Relaxed structures: In2Se3-oct on CdPSe3

In the stack, the two sheets are strained by up to about 3% to share a cell.

The stack (Cd14In38P14Se99), relaxed in r2SCAN+rVV10:
165
Lattice="17.4206 0 0 8.7103 15.0867 0 0 0 27.8267" pbc="T T F"
Se 5.903 0.038 7.009
Se 9.463 0.786 7.004
Se 13.257 1.336 7.013
Se 17.101 2.19 7.011
Se 3.24 2.938 7.013
Se 7.034 3.495 7.012
Se 10.877 4.345 7.012
Se 14.438 5.094 7.011
Se 18.234 5.648 7.012
Se 4.66 6.499 7.009
Se 8.219 7.249 7.013
Se 12.01 7.802 7.008
Se 15.855 8.656 7.003
Se 19.416 9.401 7.008
Se 5.79 9.956 7.01
Se 9.634 10.811 7.012
Se 13.193 11.558 7.009
Se 16.993 12.113 7.005
Se 20.834 12.967 7.011
Se 24.395 13.714 7.009
Se 10.765 14.27 7.006
P 7.469 1.439 7.642
P 18.663 3.592 7.648
P 12.441 5.747 7.646
P 6.222 7.901 7.647
P 17.42 10.056 7.639
P 11.198 12.216 7.643
P 22.4 14.367 7.646
Cd 3.731 0.719 8.72
Cd 14.933 2.873 8.723
Cd 8.71 5.03 8.725
Cd 19.911 7.183 8.718
Cd 13.687 9.338 8.715
Cd 7.466 11.495 8.721
Cd 18.666 13.651 8.714
Cd 0.001 0 8.833
Cd 11.198 2.155 8.836
Cd 4.978 4.311 8.838
Cd 16.175 6.466 8.831
Cd 9.955 8.621 8.837
Cd 21.154 10.775 8.831
Cd 14.933 12.932 8.825
P 7.472 1.438 9.897
P 18.663 3.593 9.906
P 12.439 5.749 9.903
P 6.22 7.899 9.906
P 17.417 10.055 9.887
P 11.2 12.219 9.898
P 22.401 14.364 9.903
Se 15.254 0.677 10.545
Se 1.674 1.539 10.545
Se 5.48 2.087 10.55
Se 9.043 2.835 10.533
Se 12.878 3.695 10.546
Se 16.661 4.245 10.535
Se 20.226 4.992 10.549
Se 6.652 5.843 10.544
Se 10.442 6.409 10.541
Se 13.998 7.159 10.53
Se 17.836 7.998 10.522
Se 21.637 8.545 10.531
Se 7.779 9.307 10.549
Se 11.631 10.17 10.547
Se 15.421 10.718 10.507
Se 18.983 11.447 10.525
Se 22.831 12.301 10.531
Se 9.208 12.877 10.54
Se 12.771 13.628 10.514
Se 16.624 14.465 10.513
Se 20.409 15.014 10.544
Se 0.309 0.167 14.052
Se 10.845 0.971 14.059
Se 3.971 1.757 14.056
Se 14.523 2.552 14.054
Se 7.637 3.35 14.06
Se 18.195 4.139 14.063
Se 11.313 4.929 14.058
Se 4.438 5.731 14.053
Se 14.991 6.516 14.064
Se 8.107 7.315 14.054
Se 18.659 8.114 14.075
Se 11.774 8.893 14.061
Se 22.32 9.709 14.061
Se 15.44 10.489 14.085
Se 8.56 11.282 14.056
Se 19.109 12.091 14.078
Se 12.223 12.863 14.072
Se 22.773 13.677 14.065
Se 15.884 14.461 14.076
In 15.44 0.437 15.388
In 8.56 1.234 15.393
In 1.685 2.019 15.389
In 12.231 2.818 15.39
In 5.35 3.611 15.389
In 15.899 4.401 15.393
In 9.022 5.201 15.395
In 19.571 5.99 15.395
In 12.69 6.784 15.391
In 5.813 7.581 15.388
In 16.359 8.37 15.4
In 9.477 9.168 15.39
In 20.028 9.966 15.4
In 13.142 10.753 15.403
In 23.69 11.552 15.396
In 16.814 12.347 15.405
In 9.931 13.138 15.39
In 20.482 13.942 15.396
In 13.598 14.728 15.399
Se 13.146 0.702 17.079
Se 6.268 1.493 17.079
Se 16.814 2.289 17.079
Se 9.936 3.081 17.081
Se 3.06 3.873 17.081
Se 13.603 4.67 17.08
Se 6.727 5.464 17.08
Se 17.275 6.256 17.082
Se 10.397 7.051 17.081
Se 20.944 7.846 17.082
Se 14.062 8.638 17.083
Se 7.186 9.432 17.08
Se 17.733 10.227 17.082
Se 10.852 11.021 17.081
Se 21.398 11.818 17.084
Se 14.521 12.61 17.086
Se 25.066 13.404 17.079
Se 18.188 14.201 17.083
Se 11.312 14.99 17.08
In 13.143 0.703 19.587
In 6.266 1.492 19.586
In 16.814 2.289 19.589
In 9.935 3.082 19.589
In 3.061 3.875 19.59
In 13.604 4.669 19.589
In 6.727 5.464 19.589
In 17.274 6.26 19.59
In 10.396 7.05 19.589
In 20.941 7.846 19.59
In 14.063 8.639 19.591
In 7.185 9.434 19.589
In 17.734 10.23 19.587
In 10.855 11.019 19.589
In 21.398 11.816 19.591
In 14.522 12.61 19.592
In 25.064 13.404 19.588
In 18.187 14.198 19.59
In 11.313 14.992 19.589
Se 0.31 0.17 20.844
Se 10.853 0.965 20.847
Se 3.977 1.758 20.848
Se 14.522 2.551 20.848
Se 7.643 3.345 20.846
Se 18.189 4.14 20.849
Se 11.312 4.933 20.847
Se 4.436 5.728 20.847
Se 14.981 6.521 20.846
Se 8.103 7.317 20.846
Se 18.648 8.112 20.848
Se 11.771 8.903 20.848
Se 22.315 9.699 20.848
Se 15.441 10.491 20.846
Se 8.562 11.287 20.846
Se 19.106 12.082 20.848
Se 12.228 12.875 20.847
Se 22.773 13.671 20.846
Se 15.896 14.464 20.848
